Relaxed surfaces of PdTa4S8 (P63/mmc)

Miller indices refer to the conventional cell with roughly a = 6.7 Å, c = 12.4 Å. A slab's termination, or an adsorbate's site, needn't be the most stable one. Unless it was free, the lattice is the bulk crystal's, which may come from another functional.

A (0001) slab with F added as an adsorbate (1 F, 4 Pd, 32 S and 16 Ta atoms), relaxed in r2SCAN with the first 27 atoms held:
53
Lattice="6.6881 0 0 0.0011 11.5835 0 0 0 27.332" pbc="T T F"
Pd 6.688 11.565 6.501
S 0 3.869 7.72
S 3.344 9.637 7.702
S 1.734 1.01 7.778
S 4.953 1.01 7.778
S 3.344 3.87 7.793
S 1.665 6.746 7.792
S 5.023 6.746 7.792
S 0 9.548 7.771
Ta 1.615 2.943 9.33
Ta 5.073 2.943 9.33
Ta 0 5.726 9.341
Ta 3.344 5.798 9.299
Ta 1.743 8.71 9.325
Ta 4.945 8.71 9.325
Ta 3.345 11.49 9.316
Ta 0 11.563 9.253
S 1.68 0.965 10.816
S 5.007 0.965 10.816
S 0 9.633 10.822
S 3.344 3.824 10.856
S 0 3.854 10.934
S 1.645 6.772 10.857
S 5.044 6.772 10.857
S 3.344 9.652 10.933
Pd 3.345 5.798 12.395
Pd 0.001 11.577 12.437
S 3.34 1.939 13.897
S 0.006 7.719 13.892
S 6.673 1.96 13.978
S 1.648 4.826 13.999
S 5.035 4.824 14.019
S 3.344 7.748 13.991
S 1.696 10.6 13.979
S 4.989 10.607 13.968
Ta 3.343 0.061 15.495
Ta 1.712 2.848 15.494
Ta 4.936 2.844 15.509
Ta 3.324 5.817 15.536
Ta 0.003 5.906 15.524
Ta 1.604 8.661 15.517
Ta 5.101 8.667 15.494
Ta 6.68 11.575 15.536
S 6.67 1.923 17.039
S 1.609 4.756 17.034
S 3.378 7.821 17.033
S 1.678 10.627 17.042
S 5.008 10.625 17.039
S 3.323 1.916 17.111
S 4.999 4.83 17.055
S 6.688 7.749 17.136
Pd 3.358 5.777 18.395
F 2.108 6.483 19.67

A (0001) slab (4 Pd, 32 S and 16 Ta atoms), relaxed in r2SCAN with the first 27 atoms held:
52
Lattice="6.6881 0 0 0.0011 11.5835 0 0 0 27.332" pbc="T T F"
Pd 6.688 11.565 6.501
S 0 3.869 7.72
S 3.344 9.637 7.702
S 1.734 1.01 7.778
S 4.953 1.01 7.778
S 3.344 3.87 7.793
S 1.665 6.746 7.792
S 5.023 6.746 7.792
S 0 9.548 7.771
Ta 1.615 2.943 9.33
Ta 5.073 2.943 9.33
Ta 0 5.726 9.341
Ta 3.344 5.798 9.299
Ta 1.743 8.71 9.325
Ta 4.945 8.71 9.325
Ta 3.345 11.49 9.316
Ta 0 11.563 9.253
S 1.68 0.965 10.816
S 5.007 0.965 10.816
S 0 9.633 10.822
S 3.344 3.824 10.856
S 0 3.854 10.934
S 1.645 6.772 10.857
S 5.044 6.772 10.857
S 3.344 9.652 10.933
Pd 3.345 5.798 12.395
Pd 0.001 11.577 12.437
S 3.347 1.937 13.898
S 0.003 7.721 13.897
S 0.002 1.968 13.979
S 1.666 4.828 14.02
S 5.028 4.826 14.016
S 3.346 7.739 14.013
S 1.704 10.603 13.974
S 4.99 10.603 13.972
Ta 3.348 0.066 15.49
Ta 1.733 2.849 15.503
Ta 4.959 2.849 15.504
Ta 0.001 5.887 15.517
Ta 1.6 8.665 15.506
Ta 5.093 8.666 15.505
Ta 0.001 11.575 15.533
Ta 3.35 5.808 15.583
S 0.002 1.92 17.038
S 1.682 10.628 17.038
S 5.011 10.626 17.04
S 3.346 1.919 17.113
S 1.611 4.781 17.056
S 5.085 4.779 17.056
S 0.002 7.738 17.133
S 3.347 7.829 17.059
Pd 3.355 5.809 18.331
